Relaxed structures: Fm-3m ErSb(100) on R-3c CaCO3(0001)

7 cells of ErSb(100) on 6 of CaCO3(0001), with [01-3] along [1-210]; the film is strained by +3.9% and −4.4% in the plane and +0.3% along its normal. The learned potential PET-MAD placed the film on the substrate, for up to three pairs of terminations. DFT then relaxed up to 6 Å on each side of the interface, with the rest of the substrate held and the rest of the film rigid, and the same atoms of each slab alone.

The strained slab of Fm-3m ErSb(100) alone (28 Er and 28 Sb atoms), relaxed in r2SCAN+rVV10:
56
Lattice="-10.0129 0 0 -2.5032 -13.0071 0 0 0 23.04" pbc="T T F"
Sb -7.459 -12.99 6.806
Sb -11.393 -11.132 6.806
Sb -5.314 -9.274 6.806
Sb -9.247 -7.416 6.806
Sb -3.168 -5.558 6.806
Sb -7.101 -3.699 6.806
Sb -1.022 -1.841 6.806
Er -4.42 -12.061 7.082
Er -8.353 -10.203 7.082
Er -2.275 -8.345 7.082
Er -6.209 -6.487 7.082
Er -10.142 -4.629 7.082
Er -4.062 -2.771 7.082
Er -7.996 -0.913 7.082
Er -7.458 -12.993 9.942
Er -11.391 -11.135 9.942
Er -5.312 -9.277 9.943
Er -9.245 -7.418 9.943
Er -3.166 -5.56 9.942
Er -7.1 -3.702 9.942
Er -1.02 -1.844 9.942
Sb -4.419 -12.064 10.056
Sb -8.353 -10.206 10.056
Sb -2.273 -8.348 10.056
Sb -6.207 -6.489 10.057
Sb -10.141 -4.631 10.057
Sb -4.061 -2.773 10.057
Sb -7.995 -0.915 10.057
Sb -7.46 -12.998 13.019
Sb -11.393 -11.14 13.019
Sb -5.314 -9.281 13.019
Sb -9.248 -7.423 13.019
Sb -3.169 -5.565 13.019
Sb -7.102 -3.707 13.019
Sb -1.023 -1.849 13.019
Er -4.415 -12.07 13.116
Er -8.349 -10.212 13.116
Er -2.269 -8.353 13.116
Er -6.203 -6.495 13.116
Er -10.137 -4.637 13.116
Er -4.058 -2.779 13.116
Er -7.991 -0.921 13.116
Er -7.46 -12.996 16.015
Er -11.394 -11.138 16.015
Er -5.315 -9.28 16.015
Er -9.248 -7.422 16.015
Er -3.169 -5.564 16.015
Er -7.103 -3.706 16.015
Er -1.023 -1.847 16.015
Sb -4.42 -12.067 16.309
Sb -8.354 -10.209 16.309
Sb -2.274 -8.35 16.309
Sb -6.208 -6.492 16.309
Sb -10.142 -4.634 16.309
Sb -4.062 -2.776 16.309
Sb -7.996 -0.918 16.309

The interface (42 C, 42 Ca, 28 Er, 126 O and 28 Sb atoms), relaxed in r2SCAN+rVV10:
266
Lattice="-10.0129 0 0 -2.5032 -13.0071 0 0 0 44.8" pbc="T T F"
O -8.799 -11.336 6.879
O -11.302 -7.001 6.879
O -3.792 -2.665 6.879
C -9.99 -11.779 6.975
O -2.716 -8.713 6.992
C -2.481 -7.444 6.975
O -5.22 -4.378 6.992
C -4.984 -3.108 6.975
O -7.723 -0.042 6.992
O -10.993 -10.977 7.164
O -3.483 -6.641 7.164
O -5.986 -2.305 7.164
Ca -10.36 -8.875 7.935
Ca -2.85 -4.539 7.935
Ca -5.353 -0.203 7.935
Ca -12.199 -12.773 8.192
Ca -4.689 -8.437 8.192
Ca -7.192 -4.101 8.192
O -6.804 -8.986 9.137
O -9.307 -4.651 9.137
O -1.798 -0.315 9.137
O -6.949 -11.219 9.315
C -7.513 -10.065 9.299
O -9.452 -6.883 9.315
C -10.016 -5.729 9.299
O -1.943 -2.548 9.315
C -2.507 -1.393 9.299
O -3.84 -10.155 9.465
O -8.784 -9.945 9.479
O -6.343 -5.82 9.465
O -1.275 -5.609 9.479
O -8.847 -1.484 9.465
O -3.778 -1.274 9.479
C -2.567 -10.126 9.66
O -1.935 -9.013 9.668
C -5.07 -5.79 9.66
O -4.438 -4.677 9.668
C -7.573 -1.455 9.66
O -6.941 -0.341 9.668
O -11.951 -11.229 9.824
O -4.442 -6.893 9.824
O -6.945 -2.558 9.824
Ca -5.075 -11.644 10.793
Ca -7.578 -7.308 10.793
Ca -10.082 -2.973 10.793
Ca -9.937 -11.481 10.938
Ca -2.427 -7.146 10.938
Ca -4.93 -2.81 10.938
O -8.155 -11.889 12.299
O -3.149 -11.889 12.299
O -10.658 -9.789 12.299
O -5.652 -9.789 12.299
C -10.013 -8.671 12.299
O -8.722 -8.671 12.299
C -5.006 -8.671 12.299
O -3.716 -8.671 12.299
O -10.658 -7.553 12.299
O -5.652 -7.553 12.299
O -8.155 -5.454 12.299
O -3.149 -5.454 12.299
C -7.51 -4.336 12.299
O -6.219 -4.336 12.299
C -2.503 -4.336 12.299
O -1.212 -4.336 12.299
O -8.155 -3.218 12.299
O -3.149 -3.218 12.299
O -5.652 -1.118 12.299
O -0.645 -1.118 12.299
O -8.722 0 12.299
C -5.006 0 12.299
O -3.716 0 12.299
C 0 0 12.299
Ca -7.51 -10.117 13.698
Ca -2.503 -10.117 13.698
Ca -10.013 -5.781 13.698
Ca -5.006 -5.781 13.698
Ca -7.51 -1.445 13.698
Ca -2.503 -1.445 13.698
O -9.367 -12.68 15.096
O -4.361 -12.68 15.096
O -11.304 -11.562 15.096
C -10.013 -11.562 15.096
O -6.297 -11.562 15.096
C -5.006 -11.562 15.096
O -9.367 -10.444 15.096
O -4.361 -10.444 15.096
O -6.864 -8.344 15.096
O -1.858 -8.344 15.096
O -8.8 -7.226 15.096
C -7.51 -7.226 15.096
O -3.794 -7.226 15.096
C -2.503 -7.226 15.096
O -6.864 -6.108 15.096
O -1.858 -6.108 15.096
O -9.367 -4.008 15.096
O -4.361 -4.008 15.096
C -10.013 -2.891 15.096
O -6.297 -2.891 15.096
C -5.006 -2.891 15.096
O -1.291 -2.891 15.096
O -9.367 -1.773 15.096
O -4.361 -1.773 15.096
Ca -10.013 -8.671 16.495
Ca -5.006 -8.671 16.495
Ca -7.51 -4.336 16.495
Ca -2.503 -4.336 16.495
Ca -5.006 0 16.495
Ca 0 0 16.495
O -8.155 -11.235 17.893
O -3.149 -11.235 17.893
O -11.225 -10.117 17.893
C -7.51 -10.117 17.893
O -6.219 -10.117 17.893
C -2.503 -10.117 17.893
O -8.155 -8.999 17.893
O -3.149 -8.999 17.893
O -10.658 -6.899 17.893
O -5.652 -6.899 17.893
C -10.013 -5.781 17.893
O -8.722 -5.781 17.893
C -5.006 -5.781 17.893
O -3.716 -5.781 17.893
O -10.658 -4.663 17.893
O -5.652 -4.663 17.893
O -8.155 -2.563 17.893
O -3.149 -2.563 17.893
C -7.51 -1.445 17.893
O -6.219 -1.445 17.893
C -2.503 -1.445 17.893
O -1.212 -1.445 17.893
O -8.155 -0.327 17.893
O -3.149 -0.327 17.893
Ca -10.013 -11.562 19.292
Ca -5.006 -11.562 19.292
Ca -7.51 -7.226 19.292
Ca -2.503 -7.226 19.292
Ca -10.013 -2.891 19.292
Ca -5.006 -2.891 19.292
O -1.732 -5.337 20.448
O -4.527 -7.479 20.475
O -4.336 -9.702 20.586
O -6.345 -8.754 20.626
O -11.258 -8.738 20.645
C -5.066 -8.636 20.565
O -6.873 -3.223 20.568
O -4.306 -1.049 20.56
O -8.754 -12.963 20.701
C -7.466 -12.962 20.698
C -2.561 -12.982 20.689
O -11.966 -11.853 20.652
O -9.269 -9.768 20.67
C -9.971 -8.692 20.69
O -6.837 -5.445 20.743
C -7.488 -4.347 20.703
O -3.724 -4.344 20.68
C -2.439 -4.287 20.668
O -9.396 -1.075 20.65
O -9.37 -7.547 20.753
O -8.777 -4.325 20.808
O -1.346 -0.015 20.751
O -6.818 -11.859 20.851
O -1.831 -3.162 20.886
Ca -7.515 -1.494 21.929
Ca -2.633 -10.066 22.075
Ca -10.062 -5.783 22.101
Ca -7.428 -10.039 22.21
Ca -4.866 -5.854 22.177
Ca -2.643 -1.364 22.189
O -3.307 -7.835 22.902
O -10.629 -10.546 23.032
O -2.415 -5.8 22.995
O -5.434 -1.673 23.047
C -2.286 -7.082 23.105
O -5.896 -3.867 23.232
C -5.061 -2.892 23.245
O -11.124 -7.545 23.35
O -6.307 -7.436 23.308
O -10.477 -12.753 23.386
C -9.97 -11.579 23.374
O -3.801 -3.103 23.418
O -3.707 -11.861 23.496
O -5.401 -10.413 23.545
C -7.564 -7.334 23.542
O -8.17 -6.202 23.512
O -8.979 -2.384 23.497
C -4.97 -11.629 23.628
O -5.789 -12.617 23.794
O -8.741 -11.4 23.77
O -8.223 -8.418 23.801
C -10.108 -2.896 23.803
O -10.192 -4.172 23.999
O -1.13 -2.15 23.997
O -4.325 -6.048 24.733
Ca -7.766 -4.256 24.723
Ca -10.193 -9.104 24.777
Ca -4.722 -8.442 24.798
Ca -2.487 -4.311 24.8
Ca -9.814 -0.207 24.896
Ca -5.349 -0.195 24.858
O -2.494 -9.132 25.001
O -6.655 -2.188 25.327
O -11.671 -11.108 25.522
C -5.023 -5.327 25.52
C -2.618 -10.279 25.561
O -6.231 -5.6 25.866
C -7.616 -1.655 25.933
O -3.749 -10.546 26.129
O -4.477 -4.309 26.091
O -7.612 -0.365 26.146
O -8.676 -2.362 26.212
Sb -6.851 -11.469 27.924
Sb -8.565 -5.862 28.131
Er -5.487 -4.873 28.101
Er -9.897 -12.408 28.243
Sb -10.629 -9.517 28.219
Sb -4.59 -7.685 28.203
Sb -2.253 -3.926 28.196
Er -3.872 -10.525 28.32
Er -9.29 -2.998 28.338
Sb -0.39 -0.272 28.314
Er -7.658 -8.644 28.49
Er -1.524 -6.752 28.532
Sb -6.2 -2.088 28.531
Er -3.306 -1.19 28.574
Er -6.768 -11.423 31.34
Er -10.691 -9.576 31.331
Er -4.589 -7.688 31.307
Er -8.464 -5.801 31.316
Er -2.419 -3.98 31.342
Er -0.272 -0.247 31.349
Sb -9.777 -12.336 31.385
Sb -3.725 -10.483 31.42
Sb -7.63 -8.627 31.426
Sb -5.453 -4.912 31.37
Sb -9.393 -3.044 31.425
Er -6.382 -2.135 31.436
Sb -1.533 -6.766 31.456
Sb -3.309 -1.182 31.486
Sb -6.723 -11.409 34.398
Sb -10.657 -9.551 34.398
Sb -4.577 -7.693 34.398
Sb -8.511 -5.835 34.398
Sb -2.432 -3.977 34.398
Sb -6.365 -2.119 34.398
Sb -0.286 -0.261 34.398
Er -9.758 -12.339 34.495
Er -3.678 -10.481 34.495
Er -7.612 -8.623 34.495
Er -1.533 -6.765 34.495
Er -5.466 -4.907 34.495
Er -9.4 -3.049 34.495
Er -3.321 -1.19 34.495
Er -6.723 -11.408 37.395
Er -10.657 -9.55 37.395
Er -4.578 -7.692 37.395
Er -8.511 -5.834 37.395
Er -2.432 -3.975 37.395
Er -6.366 -2.117 37.395
Er -0.287 -0.259 37.395
Sb -9.762 -12.336 37.688
Sb -3.683 -10.478 37.688
Sb -7.617 -8.62 37.688
Sb -1.537 -6.762 37.688
Sb -5.471 -4.904 37.688
Sb -9.405 -3.046 37.688
Sb -3.325 -1.188 37.688
